Relaxed structures: Fe(110) on HfO2(−111) (baddeleyite structure)

The metal film is strained to fit the substrate, and the learned potential PET-MAD placed it. DFT then relaxed the substrate's upper half and the film's two nearest planes, with the rest of the film rigid.

The strained film alone (60 Fe atoms), relaxed in r2SCAN+rVV10:
60
Lattice="-3.4801 6.5133 0 -9.9241 -6.5133 0 0 0 26.7635" pbc="T T F"
Fe -9.98 -4.429 15.821
Fe -7.535 -4.014 15.815
Fe -11.155 -2.269 15.821
Fe -8.701 -1.847 15.819
Fe -6.245 -1.411 15.818
Fe -3.784 -0.996 15.814
Fe -1.332 -0.539 15.82
Fe -12.288 -0.077 15.808
Fe -9.838 0.336 15.818
Fe -7.387 0.764 15.807
Fe -4.933 1.174 15.811
Fe -2.492 1.63 15.818
Fe -8.568 2.925 15.807
Fe -6.119 3.336 15.81
Fe -3.671 3.784 15.816
Fe -8.175 -5.313 17.785
Fe -9.337 -3.142 17.788
Fe -6.885 -2.713 17.784
Fe -4.435 -2.285 17.781
Fe -10.496 -0.97 17.783
Fe -8.044 -0.54 17.78
Fe -5.594 -0.113 17.784
Fe -3.145 0.321 17.779
Fe -0.699 0.764 17.782
Fe -9.204 1.631 17.785
Fe -6.755 2.057 17.784
Fe -4.307 2.492 17.782
Fe -1.861 2.934 17.786
Fe -5.467 4.663 17.777
Fe -3.02 5.106 17.771
Fe -9.98 -4.45 19.791
Fe -7.531 -4.015 19.791
Fe -11.14 -2.278 19.791
Fe -8.691 -1.844 19.791
Fe -6.242 -1.41 19.791
Fe -3.793 -0.976 19.791
Fe -1.345 -0.542 19.791
Fe -12.3 -0.107 19.791
Fe -9.851 0.327 19.791
Fe -7.402 0.761 19.791
Fe -4.953 1.195 19.791
Fe -2.505 1.63 19.791
Fe -8.562 2.932 19.791
Fe -6.113 3.366 19.791
Fe -3.665 3.801 19.791
Fe -8.175 -5.318 21.81
Fe -9.335 -3.147 21.81
Fe -6.887 -2.713 21.81
Fe -4.438 -2.278 21.81
Fe -10.495 -0.976 21.81
Fe -8.047 -0.542 21.81
Fe -5.598 -0.107 21.81
Fe -3.149 0.327 21.81
Fe -0.7 0.761 21.81
Fe -9.207 1.63 21.81
Fe -6.758 2.064 21.81
Fe -4.309 2.498 21.81
Fe -1.86 2.932 21.81
Fe -5.469 4.669 21.81
Fe -3.02 5.103 21.81

The substrate's slab alone (24 Hf and 48 O atoms), relaxed in r2SCAN+rVV10:
72
Lattice="-3.4801 6.5133 0 -9.9241 -6.5133 0 0 0 26.7635" pbc="T T F"
O -8.221 -4.924 5.5
O -4.999 1.59 5.5
O -8.753 2.442 5.941
O -2.051 2.442 5.941
O -6.738 -0.733 6.031
O -3.516 5.781 6.031
Hf -9.978 -5.011 6.378
O -9.831 -2.896 6.38
Hf -6.756 1.502 6.378
O -6.609 3.618 6.38
Hf -11.821 -2.125 6.647
Hf -5.119 -2.125 6.647
O -10.458 -0.54 6.684
O -3.756 -0.539 6.684
Hf -8.52 -1.416 6.925
Hf -10.348 1.513 6.936
Hf -3.646 1.513 6.936
Hf -5.298 5.097 6.925
O -7.07 -2.853 7.434
O -3.848 3.661 7.434
O -8.352 0.548 7.64
O -1.65 0.548 7.64
O -8.807 -5.068 7.983
O -5.585 1.445 7.983
O -11.586 -2.422 8.615
O -4.884 -2.422 8.615
O -8.805 -1.725 8.985
O -5.583 4.788 8.985
O -10.072 1.727 9.221
O -3.37 1.727 9.221
Hf -6.836 -2.6 9.527
Hf -3.614 3.913 9.527
O -6.632 -0.571 9.63
O -3.41 5.942 9.63
Hf -8.576 0.315 9.787
Hf -1.874 0.315 9.787
Hf -8.566 -5.53 9.957
Hf -5.344 0.984 9.957
O -10.512 -4.62 10.106
O -7.29 1.894 10.106
Hf -10.323 -2.583 10.23
Hf -7.101 3.931 10.23
O -10.528 -0.429 10.524
O -3.826 -0.429 10.524
O -8.339 -3.482 10.762
O -5.117 3.032 10.762
O -5.562 -2.775 11.138
O -2.34 3.739 11.138
O -8.329 -0.135 11.766
O -1.627 -0.135 11.766
O -8.781 -5.76 12.1
O -5.559 0.753 12.1
O -10.073 -2.35 12.324
O -6.851 4.163 12.324
Hf -8.617 -3.79 12.815
Hf -10.265 -0.206 12.821
Hf -3.563 -0.206 12.821
Hf -5.395 2.723 12.815
Hf -5.32 -3.08 13.105
O -10.161 1.847 13.067
O -3.459 1.847 13.067
Hf -2.098 3.433 13.105
O -7.309 -2.311 13.366
Hf -7.156 -0.193 13.368
Hf -0.454 -0.193 13.368
O -4.087 4.203 13.366
O -10.399 -4.479 13.71
O -7.176 2.035 13.71
O -11.867 -1.132 13.813
O -5.165 -1.132 13.813
O -8.912 -0.279 14.253
O -2.21 -0.279 14.253

The strained film alone (60 Fe atoms), relaxed in r2SCAN+rVV10:
60
Lattice="-3.4801 6.5133 0 -9.9241 -6.5133 0 0 0 26.7635" pbc="T T F"
Fe -9.657 -5.124 16.514
Fe -7.208 -4.689 16.514
Fe -10.817 -2.952 16.514
Fe -8.368 -2.518 16.514
Fe -5.92 -2.084 16.514
Fe -3.471 -1.65 16.514
Fe -11.977 -0.781 16.514
Fe -9.528 -0.347 16.514
Fe -7.08 0.087 16.514
Fe -4.631 0.521 16.514
Fe -2.182 0.955 16.514
Fe -8.24 2.258 16.514
Fe -5.791 2.692 16.514
Fe -3.342 3.126 16.514
Fe -4.502 5.298 16.514
Fe -9.007 -3.824 18.489
Fe -6.558 -3.39 18.489
Fe -10.167 -1.653 18.489
Fe -7.718 -1.219 18.489
Fe -5.269 -0.784 18.489
Fe -2.821 -0.35 18.489
Fe -0.372 0.084 18.489
Fe -11.327 0.518 18.489
Fe -8.878 0.952 18.489
Fe -6.429 1.387 18.489
Fe -3.98 1.821 18.489
Fe -1.532 2.255 18.489
Fe -7.589 3.558 18.489
Fe -5.141 3.992 18.489
Fe -2.692 4.426 18.489
Fe -9.62 -5.143 20.507
Fe -10.78 -2.972 20.507
Fe -8.331 -2.538 20.507
Fe -5.882 -2.104 20.507
Fe -3.433 -1.669 20.507
Fe -11.94 -0.801 20.507
Fe -9.491 -0.367 20.507
Fe -7.042 0.068 20.507
Fe -4.593 0.502 20.507
Fe -2.145 0.936 20.507
Fe -10.651 1.804 20.507
Fe -8.202 2.239 20.507
Fe -5.753 2.673 20.507
Fe -3.305 3.107 20.507
Fe -4.465 5.278 20.507
Fe -8.975 -3.84 22.525
Fe -6.527 -3.406 22.525
Fe -10.135 -1.669 22.525
Fe -7.687 -1.235 22.525
Fe -5.238 -0.801 22.525
Fe -2.789 -0.367 22.525
Fe -0.34 0.068 22.525
Fe -11.296 0.502 22.525
Fe -8.847 0.936 22.525
Fe -6.398 1.37 22.525
Fe -3.949 1.804 22.525
Fe -1.5 2.239 22.525
Fe -7.558 3.541 22.525
Fe -5.109 3.975 22.525
Fe -2.66 4.41 22.525
